Relaxed surfaces of NiS (P63/mmc)

Miller indices refer to the conventional cell with roughly a = 3.5 Å, c = 5.4 Å. A slab's termination, or an adsorbate's site, needn't be the most stable one. Unless it was free, the lattice is the bulk crystal's, which may come from another functional.

A (0001) slab (8 Ni and 8 S atoms, net moment 0.8 μB), relaxed in r2SCAN with the first 9 atoms held:
16
Lattice="3.4665 0 0 0 6.0041 0 0 0 24.7709" pbc="T T F"
S 1.733 3.033 6.617
S 0 5.976 6.711
Ni 1.733 1.082 7.46
Ni 0 3.905 7.531
Ni 0 5.999 8.836
S 1.733 1.001 9.787
S 0 4.003 9.787
Ni 0 0 11.135
Ni 1.733 3.002 11.135
S 0 2 12.46
S 1.733 5.074 12.474
Ni 1.733 3.059 13.421
Ni 1.733 5.145 14.731
Ni 0 1.963 14.79
S 1.733 3.074 15.544
S 0 0.016 15.643

A (0001) slab (16 Ni and 16 S atoms, net moment 2 μB), relaxed in r2SCAN with the first 18 atoms held:
32
Lattice="3.4665 6.0041 0 -3.4665 6.0041 0 0 0 24.7709" pbc="T T F"
S -1.733 3.033 6.617
S 1.733 3.033 6.617
S 0 5.976 6.711
S 0 11.98 6.711
Ni 0 3.905 7.531
Ni -1.733 7.086 7.46
Ni 1.733 7.086 7.46
Ni 0 9.909 7.531
Ni 0 5.999 8.836
Ni 0 12.003 8.836
S 0 4.003 9.787
S -1.733 7.005 9.787
S 1.733 7.005 9.787
S 0 10.007 9.787
Ni 0 0 11.135
Ni -1.733 3.002 11.135
Ni 1.733 3.002 11.135
Ni 0 6.004 11.135
S 0 2.001 12.458
S -1.733 5.074 12.475
S 1.733 5.074 12.475
S 0 8.005 12.46
Ni -1.736 3.059 13.42
Ni 1.736 3.059 13.42
Ni -1.726 5.148 14.727
Ni 1.726 5.148 14.727
Ni 0 1.963 14.785
Ni 0 7.962 14.791
S -1.733 3.073 15.543
S 1.733 3.073 15.543
S 0 0.012 15.632
S 0 6.02 15.658
